Relaxed structures: PdSi on CdSe(0001)

The contact is strained to fit the semiconductor's face, in one or more orientations, and the learned potential PET-MAD chose the terminations. DFT then relaxed each cell, with the semiconductor's middle held.

A periodic cell with two interfaces (Cd54Pd60Se56Si48), relaxed in r2SCAN:
218
Lattice="-2.1731 11.2916 0 -8.6923 -7.5277 0 -0.1752 -5.4854 41.9931" pbc="T T T"
Se -8.692 -5.019 1.332
Se -6.519 -1.255 1.332
Se -2.173 -1.255 1.332
Se -8.692 2.509 1.332
Se -4.346 2.509 1.332
Se -6.519 6.273 1.332
Se -2.173 6.273 1.332
Cd -8.692 -7.528 2.212
Cd -6.519 -3.764 2.212
Cd -8.692 0 2.212
Cd -4.346 0 2.212
Cd -6.519 3.764 2.212
Cd -2.173 3.764 2.212
Cd -4.346 7.528 2.212
Se -8.692 -7.528 4.877
Se -6.519 -3.764 4.877
Se -8.692 0 4.877
Se -4.346 0 4.877
Se -6.519 3.764 4.877
Se -2.173 3.764 4.877
Se -4.346 7.528 4.877
Cd -8.692 -5.019 5.757
Cd -6.519 -1.255 5.757
Cd -2.173 -1.255 5.757
Cd -8.692 2.509 5.757
Cd -4.346 2.509 5.757
Cd -6.519 6.273 5.757
Cd -2.173 6.273 5.757
Se -8.696 -4.949 8.442
Se -6.551 -1.275 8.392
Se -2.201 -1.262 8.383
Se -8.655 2.462 8.449
Se -4.348 2.604 8.424
Se -6.593 6.216 8.435
Se -2.181 6.251 8.368
Cd -8.678 -7.503 8.791
Cd -4.407 0.076 9.085
Cd -4.396 7.465 9.147
Cd -8.724 -0.069 9.343
Cd -2.188 3.813 9.427
Cd -6.5 -3.747 9.456
Cd -6.539 3.744 9.477
Se -4.08 -0.295 11.689
Se -3.967 7.655 11.729
Se -6.576 -3.503 12.049
Se -8.963 -0.245 11.951
Se -1.904 3.957 12.049
Se -6.344 3.619 12.117
Cd -6.486 -0.846 12.763
Cd -3.192 1.876 12.824
Cd -4.104 -3.22 12.903
Cd -4.18 5.29 12.878
Cd -8.471 2.054 12.967
Se -8.245 -6.883 13.158
Pd -10.177 -1.811 14.222
Pd -7.901 -4.487 14.264
Pd -3.695 -0.665 14.317
Pd -5.796 1.894 14.27
Pd -7.974 4.433 14.296
Pd -3.706 8.118 14.317
Pd -8.076 -8.766 15.013
Pd -5.837 -2.547 15.048
Pd -7.98 -0.057 15.002
Pd -1.492 1.143 15.002
Pd -3.666 -5.072 15.063
Pd -3.718 3.7 15.09
Si -8.246 -2.462 15.548
Si -1.768 -1.205 15.635
Si -10.413 0.128 15.579
Si -6.073 3.869 15.632
Si -6.038 -4.913 15.668
Si -3.866 1.335 15.653
Si -8.749 -5.048 16.426
Si -6.558 1.192 16.429
Si -2.196 5.005 16.392
Si -6.58 -7.56 16.474
Si -2.213 -3.819 16.492
Si -4.403 -1.311 16.488
Pd -6.872 -1.259 17.336
Pd -9.052 1.3 17.288
Pd -2.471 2.505 17.331
Pd -9.057 -7.522 17.375
Pd -4.675 -3.747 17.371
Pd -4.685 5.042 17.373
Pd -9.038 -3.111 17.924
Pd -6.858 3.148 17.942
Pd -2.498 6.907 17.943
Pd -6.875 -5.613 17.951
Pd -2.522 -1.876 17.981
Pd -4.692 0.642 17.957
Si -8.73 -9.453 18.788
Si -4.389 -5.693 18.804
Si -6.565 -3.168 18.797
Si -8.737 -0.645 18.759
Si -2.216 0.59 18.81
Si -4.371 3.092 18.786
Si -8.255 -6.844 19.623
Si -3.904 -3.094 19.645
Si -6.09 -0.576 19.608
Si -8.257 1.936 19.585
Si -1.73 3.2 19.603
Si -3.899 5.702 19.618
Pd -5.798 -6.908 20.371
Pd -7.967 -4.398 20.361
Pd -1.433 -3.158 20.373
Pd -10.132 -1.878 20.352
Pd -3.631 -0.639 20.377
Pd -5.803 1.89 20.374
Pd -7.954 -8.797 21.095
Pd -3.607 -5.038 21.126
Pd -5.787 -2.516 21.119
Pd -7.967 0.002 21.089
Pd -1.452 1.26 21.104
Pd -3.628 3.764 21.098
Si -8.254 -2.446 21.845
Si -1.727 -1.2 21.841
Si -6.076 -4.954 21.871
Si -10.414 0.051 21.864
Si -3.926 1.311 21.852
Si -6.09 3.825 21.889
Si -6.559 -7.554 22.697
Si -8.733 -5.051 22.676
Si -2.201 -3.822 22.703
Si -4.39 -1.301 22.703
Si -6.578 1.241 22.699
Si -2.217 4.982 22.673
Pd -9.018 -7.511 23.468
Pd -6.862 -1.235 23.501
Pd -9.015 1.282 23.5
Pd -2.538 2.538 23.477
Pd -4.678 -3.756 23.557
Pd -4.687 5.032 23.564
Pd -9.034 -3.117 24.112
Pd -2.474 -1.865 24.143
Pd -4.693 0.649 24.146
Pd -6.862 -5.598 24.168
Pd -6.866 3.19 24.211
Pd -2.475 6.906 24.158
Si -2.238 0.573 24.931
Si -8.733 -9.448 24.976
Si -6.596 -3.171 25.025
Si -8.751 -0.682 25.013
Si -4.417 3.037 25.017
Si -4.405 -5.693 25.091
Si -8.258 -6.765 25.811
Si -6.03 -0.599 25.824
Si -8.223 2.011 25.847
Si -1.771 3.211 25.804
Si -3.783 -3.05 25.862
Si -3.845 5.774 25.879
Pd -3.656 -0.666 26.438
Pd -5.889 -6.897 26.54
Pd -8.085 -4.404 26.474
Pd -1.44 -3.161 26.491
Pd -10.178 -1.98 26.491
Pd -5.831 1.78 26.497
Pd -8.013 -8.764 27.116
Pd -5.719 -2.57 27.142
Pd -7.955 0.01 27.11
Pd -1.518 1.21 27.089
Pd -3.678 3.755 27.127
Pd -3.575 -4.993 27.214
Se -8.73 -2.877 28.837
Se -8.908 -10.469 28.979
Se -6.68 -6.772 29.085
Se -2.488 0.686 29.335
Se -6.721 0.859 29.262
Se -4.55 -3.144 29.379
Se -4.581 4.695 29.355
Cd -8.905 -5.425 29.788
Cd -2.22 5.808 29.9
Cd -6.756 -9.228 30.11
Cd -2.339 -1.857 30.115
Cd -6.684 -1.677 30.101
Cd -4.553 2.152 30.084
Cd -4.729 -5.607 30.352
Se -8.875 -5.452 32.54
Se -2.307 5.802 32.604
Se -6.738 -9.241 32.749
Se -6.718 -1.701 32.745
Se -4.518 2.04 32.745
Se -2.339 -1.73 32.76
Se -4.532 -5.511 32.934
Cd -8.879 -10.56 33.588
Cd -6.804 -6.724 33.589
Cd -8.881 -3.005 33.576
Cd -4.538 -2.939 33.584
Cd -6.713 0.819 33.582
Cd -2.299 0.815 33.554
Cd -4.439 4.548 33.575
Se -8.868 -10.504 36.236
Se -6.694 -6.74 36.236
Se -8.868 -2.976 36.236
Se -4.521 -2.976 36.236
Se -6.694 0.788 36.236
Se -2.348 0.788 36.236
Se -4.521 4.552 36.236
Cd -6.694 -9.249 37.116
Cd -8.868 -5.485 37.116
Cd -4.521 -5.485 37.116
Cd -6.694 -1.721 37.116
Cd -2.348 -1.721 37.116
Cd -4.521 2.042 37.116
Cd -2.348 5.806 37.116
Se -6.694 -9.249 39.781
Se -8.868 -5.485 39.781
Se -4.521 -5.485 39.781
Se -6.694 -1.721 39.781
Se -2.348 -1.721 39.781
Se -4.521 2.042 39.781
Se -2.348 5.806 39.781
Cd -8.868 -10.504 40.661
Cd -6.694 -6.74 40.661
Cd -2.348 -6.74 40.661
Cd -8.868 -2.976 40.661
Cd -4.521 -2.976 40.661
Cd -6.694 0.788 40.661
Cd -2.348 0.788 40.661
